Relaxed structures from a DFT study of an O vacancy holding one H in amorphous InGaZnO4 (cooled at 270 K/ps)

They can include metastable forms and reference structures, such as a clean host or a free molecule. Learned potentials proposed many of the starting structures, and made any amorphous part.

A periodic cell (Ga24HIn24O95Zn24, charge +1), relaxed in HSE06:
168
Lattice="12.8664 0 0 0 12.8664 0 0 0 12.8664" pbc="T T T"
Zn 2.318 5.607 0.044
O 0.425 6.103 0.096
O 11.256 11.561 0.145
In 6.917 0.299 0.156
O 6.638 6.804 0.367
Ga 3.316 8.806 0.408
O 1.231 11.436 0.414
O 9.7 6.632 0.634
Zn 9.536 10.642 0.626
Zn 9.177 2.959 0.844
O 11.617 4.198 0.904
H 2.084 11.257 0.884
Zn 10.953 0.506 0.988
O 1.52 8.674 0.951
Zn 8.074 8.008 1.111
O 5.209 1.258 1.24
O 8.048 11.756 1.151
O 5.257 4.091 1.28
In 12.706 10.168 1.303
O 3.72 11.049 1.26
In 3.606 2.729 1.425
O 2.039 4.17 1.389
O 12.709 1.394 1.54
O 7.896 1.634 1.514
Ga 0.262 3.256 1.479
O 2.477 0.976 1.77
Ga 10.644 5.547 1.813
Zn 5.201 6.361 1.793
O 4.218 8.334 2.006
Zn 4.156 12.762 2.146
Zn 6.374 2.548 2.166
O 10.792 9.839 2.158
O 9.225 4.419 2.276
Zn 8.333 0.038 2.669
O 10.333 0.244 2.85
O 8.202 8.477 2.991
In 4.588 10.147 3.007
O 11.2 6.731 3.149
O 0.26 11.402 3.095
In 0.9 0.608 3.238
Ga 2.193 4.69 3.226
O 3.828 5.818 3.156
O 6.626 6.245 3.307
Zn 11.171 11.469 3.331
O 0.556 3.57 3.384
Ga 7.923 4.897 3.457
O 5.36 11.968 3.507
O 3.486 3.291 3.636
O 1.35 6.326 3.577
O 6.706 3.503 3.74
In 10.143 8.593 3.691
In 3.001 7.636 3.811
Zn 5.034 4.588 4.09
Ga 6.91 7.893 4.188
O 2.86 9.776 4.238
Ga 12.613 6.738 4.374
O 8.14 0.615 4.495
O 5.403 8.87 4.482
Zn 1.085 10.414 4.587
In 10.219 1.265 4.742
O 2.205 0.516 4.841
O 12.351 1.221 4.751
O 10.545 10.492 4.817
Zn 3.51 1.914 5.049
Ga 12.568 3.332 5.044
O 0.113 8.523 4.966
Zn 7.173 2.244 5.14
O 10.676 3.259 5.094
O 8.474 5.159 5.156
In 6.172 12.282 5.443
O 5.42 1.392 5.474
O 12.48 5.31 5.606
O 10.503 8.058 5.69
O 5.578 4.977 5.927
O 3.023 7.604 5.901
O 7.532 7.633 5.93
O 7.549 10.785 5.856
Zn 9.292 11.487 6.017
In 4.037 9.408 6.179
Ga 11.551 9.662 6.216
O 0.273 11.316 6.218
In 0.777 0.598 6.408
O 0.927 2.766 6.376
Ga 9.522 4.122 6.352
Ga 7.12 5.882 6.445
Zn 1.32 8.015 6.627
O 4.602 11.413 6.631
O 9.886 0.415 6.681
O 8.275 2.791 6.665
O 3.631 2.772 6.873
Ga 9.497 7.351 7.013
Ga 4.574 4.423 7.34
Ga 12.331 5.466 7.443
In 7.301 9.508 7.399
O 10.489 10.722 7.438
O 7.033 0.389 7.493
O 8.712 5.69 7.476
In 5.358 1.602 7.6
O 12.752 9.178 7.584
Ga 8.582 1.301 7.744
O 5.415 8.893 7.694
Ga 2.009 3.314 7.836
O 10.822 4.099 7.762
O 2.623 9.865 7.833
Ga 0.977 10.719 7.914
O 0.743 6.767 8.019
O 3.012 4.903 8.092
O 11.012 6.718 8.076
O 1.908 12.457 8.072
Zn 11.067 12.508 8.085
O 12.334 1.143 8.203
O 6.042 6.116 8.223
Ga 3.698 11.677 8.232
O 8.844 8.498 8.252
O 0.417 4.226 8.524
O 5.638 3.454 8.554
Ga 11.975 2.905 8.655
Ga 5.23 7.631 8.946
O 4.483 0.4 8.966
Zn 9.642 10.251 9.157
In 12.269 7.985 9.256
O 9.254 1.542 9.438
Ga 6.582 4.797 9.397
In 9.786 5.539 9.429
In 2.085 6.129 9.446
O 2.095 2.284 9.468
O 7.615 10.306 9.533
O 3.553 7.53 9.593
O 8.239 4.223 9.723
Zn 1.433 0.397 9.797
O 0.823 10.541 9.829
O 4.154 10.782 9.846
O 10.609 11.976 9.934
O 10.911 9.197 10.248
In 2.641 9.351 10.188
Zn 6.038 10.996 10.226
O 11.506 3.115 10.436
O 1.083 7.818 10.621
O 5.976 8.098 10.598
Zn 7.861 8.641 10.646
O 11.399 6.167 10.734
In 10.898 1.066 10.775
Zn 8.3 2.59 10.768
O 8.735 6.86 10.801
In 4.583 0.945 10.934
O 5.659 5.213 10.968
O 12.831 0.21 11.121
Ga 2.231 3.111 11.086
O 1.837 4.892 11.063
In 12.044 10.95 11.093
O 6.529 1.782 11.414
O 2.769 0.065 11.471
In 12.426 4.588 11.703
Ga 5.403 6.866 11.819
O 5.599 12.084 11.783
O 3.852 2.746 11.936
In 10.384 7.829 11.861
Zn 3.76 11.227 12.131
In 5.892 3.612 12.265
O 0.89 2.755 12.362
O 8.01 3.876 12.413
Zn 8.234 5.757 12.362
Ga 0.618 7.806 12.441
O 12.066 8.959 12.529
O 8.761 9.119 12.499
O 9.982 1.552 12.553
O 3.796 6.851 12.736
In 1.193 0.624 12.817

A periodic cell (Ga24HIn24O95Zn24, charge +1), relaxed in r2SCAN:
168
Lattice="12.8664 0 0 0 12.8664 0 0 0 12.8664" pbc="T T T"
O 3.949 6.598 0.035
Zn 2.292 5.561 0.085
O 11.092 11.644 0.116
In 6.879 0.281 0.162
O 0.427 6.052 0.242
O 6.69 6.749 0.422
Ga 2.871 9.504 0.538
Zn 9.458 10.645 0.604
O 9.703 6.62 0.656
H 3.93 7.35 0.745
Zn 9.18 2.952 0.899
O 11.597 4.137 0.922
Zn 10.854 0.549 0.974
Zn 8.117 7.997 1.124
O 1.315 8.729 1.183
O 3.732 11.09 1.178
O 7.946 11.708 1.199
O 5.188 1.2 1.306
O 5.323 3.997 1.32
In 12.61 10.276 1.274
In 3.605 2.662 1.391
O 2.061 4.108 1.398
O 12.658 1.346 1.523
O 7.891 1.609 1.526
Ga 0.265 3.2 1.466
O 2.435 0.908 1.755
Ga 10.665 5.53 1.82
Zn 5.426 5.942 1.817
O 3.958 8.436 1.76
O 10.704 9.907 2.155
Zn 6.365 2.446 2.267
O 9.272 4.371 2.32
Zn 4.073 12.756 2.258
Zn 8.289 -0.001 2.691
O 10.283 0.291 2.852
In 4.672 10.104 2.901
O 8.213 8.471 2.991
O 3.891 5.812 3.107
O 0.241 11.454 3.052
Ga 2.221 4.654 3.223
O 11.206 6.718 3.155
In 0.868 0.649 3.258
O 6.7 6.179 3.332
Zn 11.133 11.519 3.324
O 0.576 3.507 3.388
Ga 7.986 4.836 3.513
O 1.363 6.279 3.523
O 5.356 11.942 3.482
O 3.516 3.281 3.642
In 2.983 7.656 3.665
In 10.166 8.602 3.692
O 6.716 3.484 3.784
O 2.895 9.817 4.131
Zn 5.023 4.57 4.175
Ga 6.943 7.849 4.177
Ga 12.647 6.743 4.35
O 5.369 8.756 4.334
O 8.098 0.602 4.512
Zn 1.106 10.417 4.513
O 2.222 0.522 4.837
O 12.337 1.234 4.781
In 10.198 1.282 4.761
O 10.545 10.518 4.807
O 0.125 8.542 4.867
Zn 3.506 1.926 5.067
O 10.687 3.286 5.114
Ga 12.579 3.351 5.064
Zn 7.174 2.252 5.2
O 8.51 5.179 5.203
O 5.408 1.394 5.444
In 6.216 12.289 5.428
O 12.521 5.341 5.628
O 10.514 8.073 5.713
O 3.018 7.587 5.777
O 7.57 10.744 5.811
O 7.496 7.663 5.942
O 5.628 4.961 5.97
Zn 9.296 11.472 6.044
In 4.055 9.398 6.075
Ga 11.579 9.696 6.172
O 0.28 11.318 6.154
In 0.784 0.599 6.412
O 0.957 2.79 6.381
Ga 9.549 4.145 6.389
Ga 7.149 5.917 6.484
Zn 1.369 8.018 6.583
O 4.687 11.383 6.619
O 9.895 0.406 6.695
O 8.301 2.803 6.692
O 3.658 2.82 6.875
Ga 9.572 7.393 7.101
Ga 4.621 4.466 7.414
In 7.272 9.517 7.406
O 10.521 10.716 7.441
O 7.04 0.39 7.456
Ga 12.373 5.541 7.474
O 8.733 5.74 7.53
O 12.793 9.156 7.477
In 5.345 1.594 7.579
O 2.665 9.905 7.648
O 5.379 8.852 7.675
Ga 8.589 1.292 7.761
Ga 2.038 3.37 7.831
O 10.849 4.143 7.783
Ga 1.01 10.687 7.855
O 3.039 4.957 8.124
O 0.804 6.829 8.054
O 1.893 12.437 8.08
Zn 11.11 12.499 8.085
O 12.357 1.167 8.189
O 11.07 6.777 8.159
Ga 3.689 11.578 8.196
O 6.008 6.104 8.269
O 8.835 8.535 8.301
O 0.446 4.269 8.547
O 5.641 3.425 8.625
Ga 12.002 2.93 8.658
O 4.492 0.329 8.92
Ga 5.176 7.646 8.983
Zn 9.67 10.278 9.185
In 12.387 8.14 9.281
Ga 6.625 4.783 9.425
O 9.244 1.511 9.451
O 2.164 2.333 9.46
In 9.835 5.504 9.466
In 2.071 6.128 9.522
O 7.575 10.345 9.521
Zn 1.419 0.495 9.724
O 8.273 4.179 9.742
O 3.53 7.555 9.722
O 0.799 10.308 9.742
O 4.076 10.747 9.88
O 10.673 11.939 9.924
Zn 5.977 10.992 10.202
O 10.929 9.22 10.27
O 11.49 3.116 10.425
In 2.607 9.321 10.529
O 5.964 8.135 10.634
Zn 7.87 8.663 10.594
In 4.613 1.038 10.835
In 10.89 1.04 10.756
Zn 8.382 2.57 10.847
O 11.369 6.11 10.829
O 8.695 6.851 10.785
O 1.056 7.732 10.794
O 12.841 0.282 11.017
O 5.683 5.22 10.987
Ga 2.223 3.072 11.135
O 1.832 4.866 11.131
In 12.178 10.987 11.165
O 2.749 0.226 11.419
O 6.556 1.786 11.413
In 12.416 4.55 11.746
O 5.557 12.132 11.731
In 10.358 7.828 11.831
Ga 5.513 6.861 11.851
O 3.882 2.783 11.962
Zn 3.679 11.472 12.037
In 5.941 3.606 12.274
O 0.871 2.705 12.387
Zn 8.298 5.741 12.361
O 9.895 1.592 12.495
O 8.043 3.88 12.452
O 8.706 9.11 12.482
Ga 0.527 7.772 12.619
O 11.968 8.901 12.609
In 1.123 0.47 12.82
O 0.975 11.229 12.752

A periodic cell (Ga24HIn24O95Zn24, charge +1), relaxed in HSE06:
168
Lattice="12.8664 0 0 0 12.8664 0 0 0 12.8664" pbc="T T T"
O 3.943 6.6 0.036
Zn 2.292 5.541 0.066
O 11.09 11.63 0.114
In 6.856 0.281 0.169
O 0.44 6.048 0.205
O 6.688 6.739 0.426
Ga 2.884 9.477 0.547
Zn 9.453 10.645 0.606
O 9.701 6.606 0.651
H 3.923 7.331 0.752
Zn 9.164 2.952 0.884
O 11.62 4.154 0.93
Zn 10.879 0.536 0.979
Zn 8.132 7.968 1.14
O 1.304 8.739 1.141
In 12.603 10.271 1.248
O 3.733 11.064 1.181
O 7.948 11.729 1.183
O 5.181 1.196 1.314
O 5.316 3.98 1.307
In 3.601 2.647 1.384
O 2.076 4.099 1.398
O 12.683 1.348 1.522
O 7.875 1.611 1.51
Ga 0.274 3.203 1.47
O 2.436 0.903 1.748
Ga 10.664 5.529 1.821
Zn 5.442 5.923 1.829
O 3.944 8.423 1.781
O 10.722 9.902 2.168
Zn 4.075 12.738 2.246
Zn 6.363 2.456 2.263
O 9.274 4.37 2.32
Zn 8.312 0.02 2.678
O 10.301 0.286 2.861
In 4.645 10.091 2.922
O 8.238 8.457 3.007
O 0.254 11.44 3.035
O 3.911 5.799 3.122
In 0.874 0.628 3.248
Ga 2.238 4.644 3.218
O 11.218 6.717 3.152
O 6.725 6.175 3.332
Zn 11.152 11.508 3.326
O 0.584 3.517 3.386
Ga 7.997 4.828 3.526
O 1.392 6.269 3.534
O 5.334 11.917 3.498
O 3.524 3.272 3.638
In 3.013 7.63 3.701
In 10.185 8.604 3.698
O 6.728 3.478 3.79
Zn 5.033 4.553 4.191
Ga 6.952 7.846 4.177
O 2.897 9.787 4.151
Ga 12.666 6.729 4.336
O 5.38 8.752 4.332
O 8.118 0.601 4.509
Zn 1.096 10.387 4.506
O 2.211 0.527 4.829
O 12.346 1.224 4.766
In 10.214 1.276 4.761
O 10.545 10.526 4.814
O 0.151 8.512 4.875
Zn 3.5 1.926 5.074
O 10.702 3.267 5.122
Ga 12.592 3.348 5.059
Zn 7.18 2.227 5.204
O 8.526 5.174 5.211
In 6.189 12.278 5.435
O 5.407 1.379 5.461
O 12.52 5.34 5.623
O 10.517 8.097 5.714
O 3.04 7.584 5.798
O 7.497 7.657 5.939
O 7.551 10.768 5.857
O 5.635 4.97 5.982
Zn 9.286 11.485 6.042
In 4.061 9.389 6.09
Ga 11.56 9.723 6.196
O 0.277 11.317 6.154
In 0.781 0.594 6.397
O 0.972 2.78 6.367
Ga 9.56 4.134 6.386
Ga 7.16 5.916 6.482
Zn 1.367 8.015 6.576
O 4.677 11.375 6.623
O 9.886 0.422 6.692
O 8.305 2.81 6.692
O 3.666 2.831 6.876
Ga 9.579 7.402 7.093
Ga 4.621 4.476 7.419
In 7.275 9.511 7.42
O 10.512 10.744 7.448
O 7.033 0.421 7.47
Ga 12.367 5.546 7.467
O 8.735 5.759 7.529
O 12.783 9.169 7.48
In 5.339 1.604 7.588
O 2.658 9.912 7.629
O 5.39 8.85 7.681
Ga 8.587 1.307 7.76
Ga 2.038 3.372 7.822
O 10.845 4.153 7.783
Ga 1.012 10.69 7.85
O 3.036 4.958 8.122
O 0.793 6.834 8.052
O 1.887 12.44 8.07
Zn 11.093 12.526 8.095
O 12.356 1.18 8.165
O 11.071 6.782 8.163
Ga 3.676 11.583 8.192
O 5.991 6.109 8.281
O 8.854 8.559 8.275
O 0.443 4.268 8.515
Ga 12.004 2.938 8.65
O 5.642 3.433 8.619
O 4.484 0.341 8.92
Ga 5.162 7.652 8.991
Zn 9.677 10.277 9.192
In 12.385 8.156 9.27
Ga 6.61 4.793 9.428
O 9.246 1.522 9.452
O 2.153 2.342 9.453
In 9.818 5.533 9.457
In 2.069 6.14 9.505
O 7.566 10.328 9.539
Zn 1.41 0.509 9.711
O 8.263 4.211 9.745
O 3.506 7.577 9.703
O 0.803 10.325 9.74
O 4.065 10.749 9.865
O 10.675 11.961 9.935
Zn 5.963 11.002 10.197
O 10.943 9.225 10.278
O 11.52 3.105 10.42
In 2.598 9.33 10.535
O 5.94 8.117 10.648
Zn 7.837 8.678 10.653
In 4.603 1.03 10.836
In 10.886 1.058 10.766
Zn 8.354 2.582 10.819
O 11.331 6.081 10.844
O 8.691 6.87 10.786
O 1.038 7.745 10.774
O 12.836 0.304 11.014
O 5.681 5.21 11
Ga 2.221 3.079 11.124
O 1.84 4.871 11.102
In 12.183 11.016 11.155
O 2.747 0.232 11.424
O 6.54 1.78 11.418
In 12.406 4.547 11.748
O 5.547 12.14 11.731
In 10.351 7.823 11.826
Ga 5.508 6.847 11.867
O 3.879 2.775 11.952
Zn 3.669 11.475 12.044
In 5.932 3.595 12.27
O 0.881 2.721 12.387
O 8.027 3.874 12.437
Zn 8.298 5.736 12.351
O 9.939 1.601 12.516
O 8.707 9.098 12.501
Ga 0.514 7.769 12.597
O 11.943 8.87 12.627
O 0.945 11.251 12.737
In 1.122 0.481 12.808

A periodic cell (Ga24HIn24O95Zn24, charge +1), relaxed in r2SCAN:
168
Lattice="12.8664 0 0 0 12.8664 0 0 0 12.8664" pbc="T T T"
In 7.014 0.354 0.122
Zn 2.344 5.647 0.081
O 0.438 6.093 0.148
O 11.111 11.663 0.12
O 6.603 6.809 0.412
Zn 9.508 10.662 0.624
O 9.671 6.653 0.66
Ga 3.335 8.823 0.668
Zn 9.143 2.995 0.895
O 11.58 4.196 0.9
Zn 10.847 0.549 0.998
O 1.527 8.662 1.025
Zn 8.059 8.026 1.127
O 5.191 1.216 1.204
O 3.793 10.75 1.195
O 8.016 11.752 1.195
O 5.214 4.101 1.323
In 12.752 10.198 1.304
In 3.57 2.659 1.418
O 2.051 4.169 1.393
O 12.658 1.405 1.531
Ga 0.243 3.273 1.461
O 7.884 1.653 1.582
O 2.46 0.832 1.677
Ga 10.635 5.559 1.816
Zn 5.256 6.275 1.889
Zn 4.164 12.61 1.97
O 10.803 9.884 2.139
Zn 6.31 2.506 2.19
O 4.29 8.214 2.158
O 9.238 4.414 2.314
Zn 8.278 0.011 2.712
O 10.29 0.262 2.869
O 8.21 8.516 2.995
O 11.208 6.736 3.142
In 4.681 10.102 3.084
O 0.297 11.423 3.051
In 0.909 0.64 3.218
Ga 2.193 4.647 3.243
O 3.835 5.749 3.237
O 6.663 6.253 3.34
Zn 11.181 11.502 3.301
O 0.55 3.536 3.377
O 5.375 11.985 3.434
Ga 7.922 4.881 3.478
O 3.467 3.203 3.627
O 1.346 6.289 3.6
O 6.686 3.492 3.742
In 10.174 8.618 3.667
In 3 7.584 3.884
Zn 5.002 4.49 4.149
Ga 6.965 7.893 4.217
O 2.905 9.754 4.261
Ga 12.604 6.739 4.385
O 8.092 0.61 4.528
O 5.484 8.884 4.584
Zn 1.147 10.445 4.552
O 12.343 1.218 4.745
O 2.213 0.488 4.824
In 10.2 1.257 4.766
O 10.597 10.503 4.801
O 0.168 8.528 4.931
Ga 12.554 3.342 5.049
Zn 3.529 1.861 5.074
O 10.663 3.259 5.109
Zn 7.173 2.281 5.166
O 8.457 5.122 5.185
In 6.236 12.305 5.407
O 5.437 1.407 5.497
O 12.473 5.305 5.617
O 10.574 8.037 5.663
O 7.609 10.78 5.817
O 5.59 4.966 5.949
O 3.053 7.588 5.975
O 7.6 7.622 5.952
Zn 9.355 11.456 6.039
In 4.065 9.415 6.216
Ga 11.638 9.665 6.176
O 0.303 11.294 6.169
In 0.771 0.616 6.385
O 0.947 2.792 6.354
Ga 9.518 4.109 6.388
Ga 7.132 5.879 6.482
O 4.63 11.461 6.549
Zn 1.323 7.972 6.62
O 9.89 0.398 6.714
O 8.267 2.77 6.699
O 3.635 2.772 6.882
Ga 9.552 7.334 6.989
Ga 4.572 4.428 7.36
In 7.374 9.495 7.375
O 10.587 10.71 7.429
Ga 12.346 5.453 7.465
O 8.736 5.682 7.496
O 7.019 0.341 7.556
In 5.371 1.612 7.643
O 12.833 9.151 7.553
O 5.469 8.938 7.71
Ga 8.57 1.267 7.773
Ga 2.007 3.327 7.84
O 10.823 4.088 7.782
O 2.712 9.99 7.867
Ga 1.001 10.736 7.887
O 0.765 6.748 8.033
O 1.91 12.517 8.016
O 3.006 4.921 8.095
O 11.042 6.715 8.082
Ga 3.71 11.752 8.12
Zn 11.115 12.498 8.107
O 12.351 1.156 8.186
O 6.06 6.152 8.242
O 8.933 8.494 8.234
O 5.63 3.478 8.594
O 0.416 4.211 8.563
Ga 11.96 2.898 8.696
O 4.415 0.432 8.997
Ga 5.256 7.682 8.966
Zn 9.746 10.229 9.158
In 12.298 8.003 9.264
Ga 6.561 4.832 9.442
In 9.797 5.542 9.449
O 9.202 1.55 9.468
O 2.109 2.312 9.48
In 2.119 6.156 9.48
O 3.55 7.611 9.539
O 7.742 10.293 9.49
Zn 1.378 0.465 9.717
O 4.437 10.787 9.693
O 8.219 4.253 9.769
O 0.812 10.579 9.763
O 10.632 11.961 9.934
O 10.976 9.219 10.294
In 2.637 9.385 10.263
Zn 6.38 11.213 10.257
H 4.164 11.35 10.434
O 11.429 3.147 10.456
O 5.988 8.136 10.626
O 1.089 7.807 10.657
Zn 7.875 8.665 10.659
In 10.815 1.057 10.79
Zn 8.298 2.633 10.822
O 11.407 6.19 10.752
O 8.729 6.884 10.812
O 12.791 0.35 11.021
In 4.572 0.929 11.018
O 5.585 5.268 10.99
Ga 2.221 3.128 11.106
O 1.898 4.923 11.109
In 12.142 11.023 11.174
O 2.726 0.019 11.447
O 6.514 1.871 11.411
In 12.419 4.601 11.71
O 5.743 12.158 11.714
Ga 5.388 6.928 11.857
In 10.389 7.856 11.882
O 3.817 2.732 11.987
In 5.863 3.664 12.294
Zn 2.806 11.065 12.332
O 0.853 2.786 12.369
Zn 8.226 5.791 12.368
O 9.827 1.571 12.542
O 7.984 3.927 12.472
Ga 0.627 7.8 12.482
O 8.727 9.135 12.51
O 12.059 8.92 12.612
O 3.721 7.044 12.684
In 1.071 0.605 12.783
O 0.925 11.345 12.804

A periodic cell (Ga24HIn24O95Zn24, charge +1), relaxed in HSE06:
168
Lattice="12.8664 0 0 0 12.8664 0 0 0 12.8664" pbc="T T T"
In 7.014 0.321 0.069
Zn 2.327 5.635 0.059
O 0.443 6.108 0.108
O 11.145 11.656 0.146
O 6.556 6.826 0.435
O 9.646 6.654 0.653
Ga 3.307 8.747 0.732
Zn 9.512 10.686 0.655
Zn 9.12 3.003 0.899
O 11.609 4.224 0.916
O 1.5 8.688 0.942
Zn 10.892 0.548 1.046
O 5.175 1.153 1.145
O 3.84 10.596 1.056
Zn 8.057 8.003 1.151
O 8.018 11.776 1.195
O 5.204 4.049 1.332
In 12.727 10.227 1.252
In 3.557 2.611 1.382
O 2.075 4.154 1.4
O 7.852 1.643 1.53
Ga 0.254 3.264 1.455
O 12.696 1.391 1.554
O 2.464 0.787 1.681
Ga 10.609 5.56 1.805
Zn 5.275 6.215 1.943
Zn 4.124 12.54 1.864
Zn 6.285 2.471 2.164
O 4.225 8.115 2.221
O 10.822 9.894 2.166
O 9.237 4.403 2.335
Zn 8.315 0.059 2.686
O 10.306 0.266 2.913
O 8.236 8.506 3.012
In 4.629 10.023 3.047
O 0.312 11.412 3.026
O 11.195 6.726 3.131
In 0.92 0.627 3.239
Ga 2.215 4.579 3.251
O 3.842 5.687 3.296
Zn 11.208 11.498 3.328
O 0.561 3.49 3.385
O 6.695 6.229 3.355
O 5.281 11.92 3.35
Ga 7.918 4.827 3.509
O 3.49 3.126 3.618
O 1.35 6.216 3.593
In 10.197 8.619 3.664
O 6.684 3.42 3.751
In 2.965 7.509 3.925
Zn 5.003 4.415 4.184
Ga 6.985 7.884 4.221
O 2.902 9.7 4.248
Ga 12.602 6.695 4.349
O 8.082 0.561 4.537
Zn 1.127 10.384 4.517
O 5.551 8.953 4.563
O 2.217 0.482 4.835
In 10.206 1.213 4.826
O 12.339 1.172 4.768
O 10.555 10.537 4.826
O 0.201 8.464 4.87
Zn 3.528 1.847 5.127
Ga 12.55 3.324 5.062
Zn 7.189 2.218 5.188
O 10.655 3.2 5.173
O 8.429 5.023 5.222
In 6.107 12.191 5.258
O 5.499 1.291 5.646
O 12.443 5.289 5.608
O 10.59 8.074 5.647
O 7.644 7.573 5.92
O 5.588 4.947 5.961
O 3.039 7.589 5.988
O 7.529 10.909 6.019
O 0.318 11.268 6.137
Zn 9.322 11.465 6.088
In 4.059 9.394 6.213
Ga 11.607 9.715 6.193
O 0.982 2.772 6.32
In 0.778 0.602 6.392
Ga 9.491 4.062 6.443
Ga 7.119 5.867 6.487
O 4.583 11.431 6.524
Zn 1.274 7.926 6.578
O 9.805 0.418 6.788
O 8.209 2.729 6.778
O 3.664 2.784 6.885
Ga 9.504 7.365 6.924
Ga 4.578 4.455 7.392
Ga 12.287 5.466 7.46
O 8.722 5.703 7.492
O 12.834 9.147 7.496
In 7.324 9.552 7.518
O 10.613 10.764 7.454
O 5.499 8.744 7.559
In 5.353 1.623 7.73
Ga 1.996 3.338 7.819
O 10.798 4.102 7.806
Ga 8.591 1.32 7.925
O 2.728 9.998 7.939
Ga 0.998 10.734 7.865
O 0.721 6.75 8.026
O 1.893 12.493 8.011
O 2.986 4.927 8.07
O 11.01 6.756 8.069
O 7.023 0.423 8.225
O 12.338 1.189 8.152
O 6.005 6.112 8.248
O 8.942 8.536 8.17
Ga 3.736 11.726 8.159
Zn 11.1 12.547 8.16
O 0.4 4.222 8.502
O 5.606 3.487 8.632
Ga 11.952 2.921 8.708
O 4.286 0.479 9.01
Ga 5.218 7.672 8.958
In 12.284 8.061 9.227
Zn 9.75 10.236 9.16
In 9.708 5.715 9.447
O 4.895 10.79 9.377
O 9.329 1.702 9.544
O 2.068 2.348 9.469
Ga 6.522 4.843 9.476
In 2.076 6.144 9.453
O 3.511 7.587 9.503
O 7.799 10.394 9.503
Zn 6.665 11.942 9.641
Zn 1.416 0.488 9.708
O 0.7 10.541 9.705
O 8.202 4.358 9.815
O 10.607 12.031 9.982
In 2.615 9.385 10.187
O 10.971 9.238 10.296
H 4.766 10.949 10.321
O 11.552 3.14 10.494
O 1.055 7.814 10.615
O 5.948 8.124 10.612
Zn 8.3 2.717 10.841
O 11.327 6.201 10.777
O 8.658 7.012 10.825
Zn 7.734 8.889 10.802
In 10.873 1.109 10.861
O 12.82 0.352 11.018
In 4.585 0.896 11.04
O 5.559 5.277 11.029
Ga 2.207 3.12 11.11
O 1.889 4.917 11.089
In 12.127 11.06 11.148
O 6.521 1.93 11.403
O 2.727 0.077 11.474
O 5.94 12.216 11.465
In 12.39 4.639 11.719
Ga 5.368 6.947 11.866
In 10.337 7.893 11.869
O 3.814 2.728 11.98
Zn 2.8 11.059 12.157
In 5.852 3.667 12.3
Zn 8.2 5.831 12.329
O 0.881 2.769 12.409
Ga 0.586 7.812 12.426
O 7.971 3.968 12.493
O 9.922 1.608 12.614
O 12.011 8.9 12.626
O 8.704 9.168 12.565
O 3.684 7.099 12.651
In 1.079 0.591 12.789
O 0.943 11.336 12.764
